Relaxed structures from a DFT study of these cases:
- a Ge dangling bond (backed by two Si and one Ge) with added H near the interface of SiO2 on relaxed Si0.75Ge0.25(001)
- a Ge dangling bond (backed by two Si and one Ge) near the interface of SiO2 on relaxed Si0.75Ge0.25(001)

They can include metastable forms and reference structures, such as a clean host or a free molecule. Learned potentials proposed many of the starting structures, and made any amorphous part.

A periodic cell (Ge24H5O72Si112, net moment 1 μB), relaxed in HSE06:
213
Lattice="10.9898 0 0 0 10.9898 0 0.0872 0.6446 30.3031" pbc="T T T"
H 2.708 8.348 0.04
O 10.588 5.291 0.167
O 10.894 0.377 0.323
O 5.268 9.131 0.444
O 3.502 10.963 0.391
Ge 6.592 1.213 0.546
Ge 1.7 7.327 0.553
Si 4.663 4.723 0.713
Si 6.547 6.27 0.738
Si 0.934 1.548 0.819
Si 9.848 10.199 0.798
Si 9.475 4.381 0.916
Si 5.753 8.239 1.734
Si 2.716 0.426 1.79
Si 5.56 2.915 1.925
Si 2.853 5.714 1.9
Si 0.091 8.509 1.934
Si 8.187 0.215 2.057
Si 10.811 2.98 2.187
Si 8.174 5.672 2.28
Si 4.188 7.122 3.236
Si 1.519 9.861 3.219
Si 4.125 1.623 3.267
Si 1.427 4.346 3.269
Si 9.662 7.164 3.323
Si 6.926 9.675 3.28
Si 9.506 1.568 3.48
Si 6.875 4.164 3.457
Ge 5.485 0.127 4.603
Si 2.846 8.506 4.611
Ge 0.049 0.157 4.665
Si 2.783 2.982 4.659
Ge 0.03 5.711 4.66
Ge 5.473 5.661 4.685
Si 8.32 8.464 4.731
Si 8.226 2.92 4.856
Ge 1.44 7.153 6.014
Ge 6.851 1.497 6.136
Ge 1.432 1.59 6.071
Si 4.104 4.303 6.106
Si 9.628 4.33 6.08
Ge 6.926 7.05 6.079
Si 4.146 9.798 6.079
Si 9.668 9.804 6.114
Si 10.96 2.939 7.396
Si 2.777 5.755 7.394
Si 5.524 8.444 7.439
Si 2.803 0.177 7.457
Si 8.302 0.158 7.483
Si 5.485 2.938 7.474
Si 8.297 5.675 7.476
Si 0.039 8.448 7.471
Si 1.161 4.549 8.556
Si 4.201 1.504 8.827
Si 9.653 1.572 8.812
Si 6.928 4.273 8.802
Si 4.149 7.075 8.794
Si 9.621 7.096 8.815
Si 1.445 9.788 8.818
Si 6.937 9.761 8.806
H 2.151 3.659 9.499
Si 8.312 2.932 10.176
Ge 5.52 5.657 10.156
Ge 10.945 5.702 10.199
Si 2.821 8.432 10.187
Si 8.274 8.446 10.174
Ge 5.579 11.13 10.199
Ge 0.052 11.167 10.19
Si 3.071 2.7 10.438
Si 9.643 9.771 11.55
Ge 6.969 1.577 11.617
Si 4.236 4.293 11.647
Si 9.644 4.256 11.596
Ge 1.457 7.016 11.577
Ge 6.917 7.055 11.582
Si 4.182 9.77 11.584
Ge 1.446 1.532 11.682
Si 8.291 5.641 12.934
Si 10.989 8.383 12.883
Si 0.055 2.97 13.007
Si 5.61 2.997 13.002
Si 2.8 5.593 12.984
Si 5.513 8.41 12.977
Si 2.878 11.134 12.983
Si 8.354 11.143 12.964
Si 1.398 9.739 14.157
Si 4.275 1.585 14.298
Si 9.677 1.583 14.324
Si 4.098 7.03 14.309
Si 9.668 6.972 14.27
Si 6.988 9.732 14.277
Si 1.456 4.263 14.428
Si 6.928 4.393 14.388
Si 8.331 3.005 15.645
Si 2.661 8.387 15.579
Si 8.356 8.365 15.632
Ge 0.101 11.126 15.619
Si 2.843 2.815 15.733
Ge 5.7 11.162 15.652
Ge 0.071 5.717 15.801
Ge 5.491 5.796 15.786
Ge 3.767 10.133 16.693
Si 2.033 0.811 16.826
Si 10.134 9.334 16.834
Si 7.127 1.574 17.003
Si 0.886 7.688 16.97
Si 4.211 4.224 17.066
Si 6.914 7.236 17.13
Ge 9.79 4.116 17.187
H 10.81 3.064 17.644
O 8.355 0.959 17.928
O 7.569 6.102 18.086
H 3.957 9.739 18.148
O 3.282 5.059 18.176
O 6.338 8.372 18.178
Si 5.471 2.617 18.256
O 9.737 9.763 18.381
O 1.856 0.677 18.488
O 1.099 7.581 18.619
O 4.349 1.487 18.658
Si 8.747 5.392 18.925
Si 8.847 10.922 19.069
O 0.879 5.098 19.31
Si 2.913 1.501 19.399
O 2.255 2.954 19.38
Si 2.374 4.528 19.408
O 9.759 6.553 19.457
Si 6.471 9.042 19.646
O 6.066 3.137 19.668
Si 0.369 6.59 19.667
O 7.495 10.281 19.68
O 9.726 0.693 20.21
O 8.066 4.707 20.232
O 5.018 9.57 20.157
Si 6.616 4.194 20.735
O 2.979 4.919 20.841
O 6.991 7.973 20.759
O 3.16 1.061 20.919
O 5.54 5.391 20.855
O 3.807 7.378 20.884
O 0.757 6.909 21.195
Si 4.116 5.886 21.411
Si 4.206 8.861 21.375
Si 10.287 11.315 21.688
O 2.89 9.661 21.829
O 0.883 0.495 21.933
O 9.976 9.748 21.883
O 6.773 3.429 22.136
Si 2.463 11.206 22.097
Si 6.739 8.032 22.362
O 5.274 8.698 22.601
O 9.497 1.171 22.807
Si 0.438 6.654 22.752
O 4.032 5.846 23.018
O 6.847 6.544 22.952
O 10.929 5.166 23.146
O 10.128 7.508 23.127
O 7.837 8.925 23.114
Si 9.442 8.941 23.16
O 3.005 0.609 23.564
O 1.752 7.003 23.634
O 5.027 2.212 23.747
Si 6.372 3.079 23.654
Si 9.094 1.852 24.213
Si 3.095 6.332 24.245
O 7.525 2.153 24.265
O 9.922 3.201 24.382
Si 10.037 4.789 24.447
Si 7.039 5.872 24.408
O 6.223 4.474 24.469
O 8.597 5.51 24.547
Si 3.948 1.393 24.619
O 9.861 9.563 24.551
O 2.768 5.045 25.144
O 3.893 7.403 25.152
O 3.04 2.462 25.407
O 9.404 0.933 25.493
O 6.482 6.933 25.506
O 4.642 11.429 25.739
O 10.812 5.202 25.794
Si 10.062 10.5 25.806
O 0.667 10.636 26.014
Si 3.144 3.871 26.169
Si 5.123 7.523 26.202
O 5.221 9.064 26.685
O 4.583 4.079 26.87
Si 4.486 10.466 27.046
O 9.39 9.847 27.124
O 2.905 10.249 27.307
O 2.132 3.873 27.398
Si 10.548 5.12 27.375
Si 1.427 10.846 27.422
O 4.861 6.613 27.511
O 9.054 5.637 27.73
O 1.347 1.415 27.771
O 10.688 3.591 27.935
Si 5.117 5.09 28.007
O 0.641 6.119 28.064
Si 1.154 2.932 28.239
O 6.679 4.711 28.151
O 5.056 11.087 28.448
O 0.612 10.011 28.54
Si 10.043 9.537 28.566
Si 7.927 5.432 28.863
O 10.074 7.986 28.954
Si 0.283 6.975 29.393
O 4.4 4.947 29.45
O 7.362 6.814 29.533
H 7.396 2.39 29.618
O 9.229 10.325 29.711
O 1.518 3.016 29.801
O 8.544 4.486 30.041
Si 5.056 11.225 30.087

A periodic cell (Ge24H5O72Si112, net moment 1 μB), relaxed in HSE06:
213
Lattice="10.9898 0 0 0 10.9898 0 0.0872 0.6446 30.3031" pbc="T T T"
H 2.709 8.349 0.039
O 10.589 5.292 0.166
O 10.895 0.38 0.324
O 5.267 9.132 0.443
O 3.502 10.965 0.39
Ge 6.592 1.214 0.545
Ge 1.7 7.329 0.552
Si 4.664 4.723 0.712
Si 6.547 6.271 0.737
Si 0.936 1.55 0.82
Si 9.849 10.201 0.797
Si 9.476 4.384 0.915
Si 5.753 8.24 1.733
Si 2.718 0.428 1.79
Si 5.561 2.915 1.925
Si 2.852 5.714 1.897
Si 0.091 8.511 1.933
Si 8.187 0.216 2.056
Si 10.811 2.983 2.188
Si 8.174 5.674 2.279
Si 4.188 7.121 3.233
Si 1.52 9.862 3.218
Si 4.127 1.624 3.268
Si 1.427 4.349 3.27
Si 9.662 7.167 3.322
Si 6.927 9.677 3.279
Si 9.507 1.569 3.479
Si 6.876 4.165 3.456
Ge 5.487 0.128 4.604
Si 2.846 8.504 4.607
Ge 0.05 0.159 4.664
Si 2.783 2.983 4.658
Ge 0.03 5.715 4.662
Ge 5.474 5.661 4.683
Si 8.32 8.466 4.731
Si 8.226 2.92 4.855
Ge 1.438 7.161 6.015
Ge 6.853 1.499 6.139
Ge 1.431 1.594 6.07
Si 4.103 4.307 6.104
Si 9.624 4.332 6.078
Ge 6.925 7.052 6.077
Si 4.146 9.795 6.074
Si 9.668 9.808 6.114
Si 2.799 0.171 7.449
Si 10.959 2.946 7.394
Si 2.776 5.76 7.391
Si 5.525 8.445 7.438
Si 8.307 0.161 7.489
Si 5.484 2.942 7.473
Si 8.294 5.678 7.476
Si 0.037 8.456 7.476
Si 1.178 4.539 8.563
Si 4.214 1.482 8.807
Si 9.662 1.576 8.818
Si 6.928 4.273 8.804
Si 4.148 7.077 8.791
Si 9.619 7.097 8.815
Si 1.444 9.795 8.827
Si 6.944 9.757 8.806
H 2.115 3.664 9.479
Si 8.313 2.933 10.177
Ge 5.52 5.661 10.154
Ge 10.946 5.701 10.192
Si 2.821 8.433 10.187
Si 8.279 8.445 10.177
Ge 5.585 11.124 10.198
Ge 0.067 11.184 10.213
Ge 3.074 2.642 10.498
Ge 6.967 1.579 11.617
Si 9.652 4.251 11.593
Ge 1.454 7.017 11.576
Ge 6.917 7.056 11.584
Si 4.175 9.777 11.582
Si 9.645 9.774 11.552
Si 1.417 1.501 11.712
Si 4.25 4.317 11.669
Si 8.294 5.636 12.932
Si 10.987 8.382 12.885
Si 0.066 2.949 12.994
Si 5.614 3.001 13.009
Si 2.798 5.603 12.992
Si 5.508 8.414 12.976
Si 2.854 11.146 12.972
Si 8.352 11.142 12.965
Si 1.398 9.735 14.161
Si 4.266 1.588 14.291
Si 9.678 1.58 14.324
Si 4.098 7.036 14.315
Si 9.665 6.97 14.27
Si 6.985 9.732 14.277
Si 1.455 4.256 14.423
Si 6.934 4.393 14.394
Si 8.337 3.004 15.647
Si 2.662 8.388 15.585
Si 8.353 8.364 15.631
Ge 0.099 11.123 15.62
Ge 5.694 11.165 15.646
Si 2.842 2.816 15.734
Ge 0.07 5.712 15.797
Ge 5.492 5.796 15.787
Ge 3.766 10.136 16.696
Si 2.031 0.812 16.826
Si 10.133 9.33 16.834
Si 7.126 1.574 16.999
Si 0.886 7.684 16.968
Si 4.211 4.224 17.066
Si 6.914 7.236 17.131
Ge 9.794 4.114 17.191
H 10.814 3.064 17.652
O 8.351 0.953 17.923
O 7.571 6.102 18.085
O 3.283 5.059 18.177
O 6.338 8.371 18.18
H 3.959 9.744 18.151
Si 5.472 2.617 18.254
O 9.735 9.759 18.381
O 1.855 0.679 18.489
O 1.099 7.578 18.618
O 4.35 1.487 18.657
Si 8.748 5.392 18.926
Si 8.845 10.92 19.067
O 0.879 5.098 19.312
Si 2.914 1.502 19.399
O 2.257 2.954 19.381
Si 2.375 4.528 19.409
O 9.76 6.552 19.46
Si 6.471 9.041 19.648
O 6.066 3.139 19.666
Si 0.369 6.59 19.668
O 7.494 10.281 19.682
O 9.725 0.692 20.207
O 8.066 4.707 20.233
O 5.017 9.57 20.159
Si 6.616 4.194 20.734
O 2.979 4.919 20.842
O 6.99 7.973 20.761
O 3.162 1.06 20.919
O 5.541 5.391 20.856
O 3.807 7.379 20.885
O 0.759 6.909 21.195
Si 4.117 5.886 21.412
Si 4.206 8.861 21.376
Si 10.287 11.315 21.685
O 2.89 9.661 21.831
O 0.883 0.495 21.93
O 9.976 9.749 21.882
O 6.772 3.428 22.135
Si 2.463 11.206 22.097
Si 6.74 8.032 22.364
O 5.275 8.699 22.603
O 9.497 1.173 22.804
Si 0.439 6.653 22.752
O 4.033 5.847 23.018
O 6.848 6.545 22.953
O 10.929 5.166 23.145
O 10.127 7.508 23.124
O 7.837 8.926 23.115
Si 9.442 8.941 23.159
O 3.003 0.61 23.564
O 1.752 7.003 23.635
O 5.026 2.213 23.747
Si 6.371 3.079 23.653
Si 9.094 1.852 24.21
Si 3.095 6.332 24.246
O 7.524 2.152 24.263
O 9.921 3.201 24.382
Si 10.037 4.789 24.447
Si 7.039 5.871 24.408
O 6.223 4.473 24.468
O 8.598 5.51 24.548
Si 3.947 1.393 24.619
O 9.865 9.561 24.551
O 2.768 5.044 25.144
O 3.892 7.403 25.153
O 3.039 2.462 25.408
O 9.404 0.932 25.489
O 6.481 6.932 25.507
O 4.642 11.428 25.738
O 10.813 5.201 25.794
Si 10.063 10.5 25.804
O 0.668 10.639 26.014
Si 3.145 3.871 26.169
Si 5.123 7.523 26.203
O 5.221 9.064 26.685
O 4.584 4.078 26.869
Si 4.486 10.467 27.046
O 9.391 9.848 27.123
O 2.905 10.25 27.306
O 2.133 3.875 27.399
Si 10.549 5.121 27.375
Si 1.427 10.848 27.422
O 4.861 6.613 27.512
O 9.055 5.638 27.73
O 1.348 1.416 27.772
O 10.69 3.592 27.936
Si 5.118 5.09 28.007
O 0.642 6.121 28.062
Si 1.155 2.933 28.24
O 6.68 4.711 28.15
O 5.057 11.088 28.447
O 0.612 10.012 28.54
Si 10.043 9.539 28.565
Si 7.928 5.433 28.862
O 10.074 7.988 28.954
O 4.402 4.945 29.45
Si 0.283 6.977 29.392
O 7.362 6.814 29.533
H 7.394 2.394 29.618
O 9.23 10.327 29.71
O 1.519 3.018 29.802
O 8.545 4.487 30.04
Si 5.056 11.226 30.086

A periodic cell (Ge24H5O72Si112, charge -1), relaxed in HSE06:
213
Lattice="10.9898 0 0 0 10.9898 0 0.0872 0.6446 30.3031" pbc="T T T"
H 2.712 8.34 0.041
O 10.612 5.257 0.135
O 10.907 0.362 0.334
O 5.289 9.117 0.436
O 3.511 10.944 0.402
Ge 6.6 1.206 0.556
Ge 1.714 7.314 0.565
Si 4.687 4.719 0.738
Si 0.95 1.529 0.838
Si 6.568 6.268 0.763
Si 9.86 10.188 0.822
Si 9.498 4.37 0.915
Si 5.759 8.238 1.748
Si 2.732 0.405 1.811
Si 5.585 2.908 1.949
Si 2.868 5.707 1.916
Si 0.104 8.491 1.948
Si 8.194 0.212 2.07
Si 10.827 2.972 2.196
Si 8.21 5.664 2.283
Si 1.536 9.83 3.236
Si 4.133 1.622 3.28
Si 1.441 4.338 3.286
Si 4.206 7.114 3.251
Si 9.682 7.154 3.35
Si 6.932 9.674 3.294
Si 9.523 1.557 3.49
Si 6.923 4.156 3.472
Ge 5.495 0.129 4.621
Si 2.859 8.479 4.648
Ge 0.062 0.135 4.66
Si 2.787 2.974 4.679
Ge 5.486 5.632 4.686
Ge 0.052 5.703 4.695
Si 8.325 8.457 4.744
Si 8.269 2.915 4.89
Ge 1.414 1.579 6.069
Si 4.105 4.301 6.126
Si 9.656 4.332 6.137
Ge 6.928 7.04 6.081
Ge 1.448 7.14 6.073
Si 4.153 9.8 6.097
Si 9.674 9.797 6.121
Ge 6.868 1.501 6.153
Si 10.993 2.927 7.446
Si 2.816 5.751 7.441
Si 5.545 8.452 7.444
Si 2.799 0.188 7.456
Si 5.495 2.942 7.479
Si 8.303 5.689 7.494
Si 0.031 8.448 7.493
Si 8.31 11.143 7.492
H 2.696 3.13 7.686
Si 1.654 4.093 8.615
Si 4.12 1.595 8.819
Si 9.646 1.575 8.822
Si 6.937 4.274 8.808
Si 9.672 7.047 8.85
Si 4.164 7.105 8.803
Si 1.451 9.793 8.822
Si 6.94 9.77 8.815
Ge 0.107 5.534 10.054
Si 8.318 2.945 10.193
Ge 5.515 5.662 10.161
Si 2.812 8.434 10.201
Si 8.295 8.431 10.17
Ge 0.056 11.178 10.2
Ge 5.538 11.166 10.158
Si 2.835 2.932 10.254
Ge 1.408 6.988 11.532
Si 9.636 9.78 11.546
Ge 1.453 1.598 11.649
Ge 6.947 1.581 11.597
Si 4.162 4.303 11.604
Si 9.674 4.301 11.565
Ge 6.916 7.064 11.579
Si 4.18 9.788 11.572
Si 8.294 5.644 12.917
Si 10.983 8.381 12.859
Si 5.566 3.007 12.957
Si 11.021 2.984 12.997
Si 2.78 5.624 12.971
Si 5.504 8.423 12.967
Si 2.868 11.164 12.953
Si 8.334 11.154 12.952
Si 1.383 9.761 14.123
Si 4.259 1.601 14.286
Si 9.657 1.596 14.31
Si 6.893 4.403 14.346
Si 9.655 6.986 14.259
Si 4.079 7.051 14.298
Si 6.975 9.742 14.269
Si 1.442 4.276 14.411
Si 8.292 3.012 15.619
Si 2.643 8.415 15.559
Si 8.343 8.376 15.625
Ge 0.085 11.139 15.6
Ge 5.685 11.175 15.64
Si 2.824 2.832 15.723
Ge 0.06 5.73 15.786
Ge 5.471 5.808 15.768
Ge 3.749 10.152 16.683
Si 2.014 0.827 16.815
Si 10.123 9.347 16.821
Si 7.11 1.583 16.995
Si 0.871 7.7 16.956
Si 4.197 4.235 17.054
Si 6.897 7.244 17.115
Ge 9.759 4.133 17.153
H 10.768 3.075 17.623
O 8.334 0.977 17.938
O 7.545 6.121 18.093
H 3.936 9.756 18.14
Si 5.457 2.628 18.241
O 3.277 5.058 18.187
O 6.319 8.381 18.17
O 9.729 9.778 18.374
O 1.838 0.691 18.484
O 1.086 7.587 18.612
O 4.334 1.5 18.652
Si 8.731 5.398 18.907
Si 8.835 10.93 19.063
O 0.869 5.102 19.312
Si 2.9 1.506 19.392
O 2.24 2.957 19.406
Si 2.364 4.531 19.411
O 9.746 6.553 19.454
Si 6.461 9.044 19.636
O 6.044 3.145 19.663
Si 0.356 6.595 19.656
O 7.489 10.279 19.682
O 9.714 0.689 20.217
O 8.055 4.71 20.22
O 5.011 9.575 20.161
Si 6.607 4.196 20.723
O 6.977 7.971 20.75
O 2.965 4.927 20.849
O 3.16 1.054 20.911
O 5.532 5.394 20.863
O 3.798 7.382 20.89
O 0.74 6.912 21.19
Si 4.107 5.888 21.414
Si 4.202 8.864 21.377
Si 10.287 11.316 21.689
O 2.887 9.663 21.841
O 0.883 0.505 21.932
O 9.992 9.748 21.899
O 6.772 3.429 22.126
Si 2.462 11.211 22.095
Si 6.736 8.031 22.352
O 5.273 8.697 22.603
Si 0.43 6.649 22.746
O 9.498 1.169 22.812
O 6.854 6.547 22.949
O 4.029 5.848 23.022
O 10.918 5.162 23.143
O 10.124 7.506 23.135
O 7.835 8.93 23.097
Si 9.438 8.939 23.166
O 3.002 0.618 23.564
Si 6.371 3.08 23.643
O 1.745 6.991 23.632
O 5.029 2.209 23.739
Si 9.093 1.849 24.217
Si 3.09 6.328 24.249
O 7.525 2.158 24.261
O 9.923 3.197 24.391
Si 7.035 5.871 24.404
O 6.216 4.474 24.458
Si 10.033 4.786 24.451
Si 3.952 1.395 24.619
O 8.591 5.503 24.551
O 9.832 9.55 24.57
O 2.77 5.043 25.152
O 3.883 7.403 25.156
O 3.054 2.467 25.412
O 9.393 0.927 25.496
O 6.473 6.932 25.5
O 4.649 11.429 25.736
O 10.812 5.202 25.793
Si 10.05 10.493 25.818
O 0.657 10.628 26.01
Si 3.155 3.873 26.182
Si 5.117 7.522 26.205
O 5.217 9.065 26.68
O 4.594 4.085 26.878
Si 4.487 10.469 27.048
O 9.387 9.848 27.142
O 2.902 10.257 27.289
O 2.147 3.868 27.412
Si 10.559 5.129 27.379
Si 1.423 10.847 27.415
O 4.861 6.614 27.514
O 1.336 1.418 27.749
O 9.066 5.644 27.736
O 10.702 3.601 27.942
Si 5.131 5.095 28.02
O 0.659 6.134 28.044
O 6.696 4.723 28.141
Si 1.161 2.928 28.249
O 5.054 11.083 28.45
O 0.618 10.013 28.538
Si 10.05 9.534 28.582
Si 7.939 5.436 28.874
O 10.091 7.981 28.958
Si 0.306 6.97 29.392
O 4.428 4.947 29.465
O 7.37 6.813 29.545
H 7.396 2.38 29.62
O 9.241 10.317 29.729
O 1.532 2.988 29.807
O 8.553 4.48 30.042
Si 5.066 11.216 30.098

A periodic cell (Ge24H5O72Si112, net moment 1 μB), relaxed in HSE06:
213
Lattice="10.9898 0 0 0 10.9898 0 0.0872 0.6446 30.3031" pbc="T T T"
H 2.718 8.349 0.05
O 10.623 5.263 0.143
O 10.905 0.369 0.333
O 5.282 9.126 0.436
O 3.512 10.957 0.403
Ge 6.595 1.212 0.548
Ge 1.713 7.32 0.552
Si 4.682 4.721 0.728
Si 6.563 6.27 0.749
Si 0.944 1.539 0.832
Si 9.856 10.192 0.803
Si 9.498 4.378 0.904
Si 5.758 8.241 1.735
Si 2.728 0.417 1.805
Si 5.579 2.911 1.944
Si 2.863 5.712 1.905
Si 0.102 8.497 1.934
Si 8.191 0.215 2.056
Si 10.818 2.977 2.193
Si 8.207 5.67 2.272
Si 4.201 7.119 3.24
Si 1.534 9.834 3.225
Si 4.126 1.632 3.282
Si 1.435 4.345 3.275
Si 9.678 7.161 3.335
Si 6.929 9.679 3.281
Si 9.515 1.558 3.483
Si 6.923 4.158 3.459
Ge 0.059 0.137 4.648
Ge 5.489 0.133 4.607
Si 2.859 8.487 4.638
Si 2.779 2.99 4.681
Ge 5.5 5.649 4.664
Ge 0.045 5.708 4.679
Si 8.325 8.465 4.73
Si 8.256 2.911 4.883
Ge 6.843 1.507 6.147
Ge 1.394 1.589 6.064
Si 4.117 4.338 6.099
Si 9.644 4.338 6.116
Ge 1.442 7.145 6.053
Ge 6.925 7.056 6.069
Si 4.144 9.816 6.09
Si 9.667 9.808 6.11
Si 10.964 2.935 7.444
Si 2.816 5.769 7.431
Si 5.535 8.46 7.434
Si 2.793 0.205 7.462
Si 8.298 0.161 7.48
Si 5.469 2.949 7.481
Si 8.286 5.683 7.476
Si 0.037 8.461 7.474
H 2.571 3.2 7.779
Si 1.613 4.137 8.648
Si 9.639 1.566 8.822
Si 6.925 4.275 8.804
Si 4.172 7.105 8.802
Si 9.667 7.051 8.803
Si 1.448 9.799 8.82
Si 6.949 9.759 8.805
Si 4.145 1.565 8.854
Si 8.305 2.933 10.182
Ge 0.047 5.611 10.153
Ge 5.519 5.663 10.162
Si 2.826 8.446 10.19
Si 8.303 8.418 10.174
Ge 5.564 11.146 10.18
Ge 0.053 11.173 10.199
Si 2.845 2.918 10.268
Si 9.641 9.772 11.546
Ge 6.956 1.576 11.611
Si 4.173 4.302 11.606
Si 9.66 4.253 11.583
Ge 1.462 7.006 11.558
Ge 6.92 7.058 11.581
Si 4.187 9.782 11.581
Ge 1.45 1.585 11.652
Si 8.299 5.645 12.922
Si 10.982 8.376 12.868
Si 0.043 2.966 13.014
Si 5.57 2.998 12.965
Si 2.799 5.609 12.991
Si 5.512 8.417 12.975
Si 8.343 11.144 12.96
Si 2.877 11.161 12.958
Si 1.396 9.753 14.127
Si 4.265 1.592 14.295
Si 9.663 1.582 14.323
Si 4.094 7.044 14.311
Si 9.666 6.974 14.27
Si 6.983 9.734 14.277
Si 1.448 4.269 14.425
Si 6.902 4.393 14.35
Si 8.301 3.005 15.627
Si 2.653 8.407 15.566
Si 8.351 8.367 15.631
Ge 0.094 11.126 15.606
Ge 5.694 11.168 15.647
Si 2.833 2.823 15.73
Ge 0.066 5.719 15.801
Ge 5.487 5.799 15.777
Ge 3.76 10.144 16.69
Si 2.024 0.818 16.821
Si 10.129 9.337 16.828
Si 7.118 1.577 17.003
Si 0.88 7.693 16.964
Si 4.208 4.226 17.061
Si 6.908 7.237 17.13
Ge 9.767 4.12 17.17
H 10.779 3.058 17.619
O 8.352 0.966 17.924
O 7.557 6.103 18.088
H 3.95 9.744 18.144
O 3.284 5.066 18.17
O 6.333 8.373 18.178
Si 5.462 2.617 18.256
O 9.734 9.769 18.375
O 1.845 0.682 18.483
O 1.094 7.586 18.614
O 4.342 1.484 18.657
Si 8.738 5.391 18.921
Si 8.843 10.927 19.064
O 0.877 5.101 19.296
Si 2.904 1.504 19.395
O 2.254 2.959 19.368
Si 2.373 4.533 19.399
O 9.755 6.55 19.449
Si 6.469 9.044 19.647
O 6.054 3.142 19.667
Si 0.365 6.59 19.66
O 7.491 10.285 19.674
O 9.722 0.692 20.209
O 8.061 4.706 20.23
O 5.016 9.573 20.16
Si 6.609 4.197 20.733
O 2.976 4.923 20.833
O 6.993 7.981 20.763
O 3.146 1.068 20.918
O 5.538 5.398 20.854
O 3.801 7.383 20.89
O 0.752 6.897 21.19
Si 4.111 5.888 21.411
Si 4.205 8.865 21.379
Si 10.279 11.311 21.687
O 2.89 9.667 21.832
O 0.875 0.492 21.936
O 9.969 9.744 21.881
O 6.763 3.433 22.134
Si 2.456 11.21 22.099
Si 6.74 8.035 22.367
O 5.275 8.702 22.605
Si 0.432 6.641 22.747
O 9.486 1.166 22.804
O 4.026 5.839 23.017
O 6.845 6.546 22.953
O 10.919 5.155 23.141
O 10.122 7.5 23.117
O 7.837 8.925 23.125
Si 9.442 8.935 23.161
O 2.997 0.615 23.566
O 1.745 6.987 23.633
O 5.014 2.22 23.744
Si 6.362 3.081 23.652
Si 9.08 1.843 24.211
Si 3.091 6.323 24.247
O 7.511 2.148 24.259
O 9.909 3.192 24.387
Si 10.03 4.779 24.446
Si 7.036 5.872 24.409
O 6.219 4.475 24.469
O 8.594 5.508 24.548
Si 3.944 1.394 24.622
O 9.878 9.55 24.551
O 3.888 7.399 25.15
O 2.773 5.038 25.15
O 3.039 2.458 25.421
O 9.381 0.916 25.487
O 6.477 6.932 25.507
O 4.646 11.426 25.733
O 10.812 5.19 25.789
Si 10.059 10.492 25.806
O 0.66 10.654 26.015
Si 3.15 3.868 26.18
Si 5.117 7.519 26.203
O 5.213 9.061 26.684
O 4.59 4.074 26.88
Si 4.484 10.468 27.044
O 9.394 9.832 27.125
O 2.902 10.259 27.298
O 2.141 3.875 27.412
Si 10.556 5.126 27.372
Si 1.423 10.853 27.422
O 4.856 6.609 27.512
O 9.064 5.648 27.73
O 1.342 1.419 27.78
O 10.698 3.603 27.948
Si 5.126 5.09 28.013
O 0.653 6.137 28.039
O 6.692 4.719 28.143
Si 1.159 2.936 28.253
O 5.054 11.087 28.447
O 0.615 10.008 28.537
Si 10.048 9.531 28.569
Si 7.936 5.439 28.862
O 10.082 7.983 28.969
Si 0.302 6.972 29.384
O 4.425 4.943 29.463
O 7.366 6.816 29.538
H 7.395 2.402 29.622
O 9.237 10.323 29.713
O 1.527 3.01 29.815
O 8.553 4.489 30.037
Si 5.062 11.223 30.087
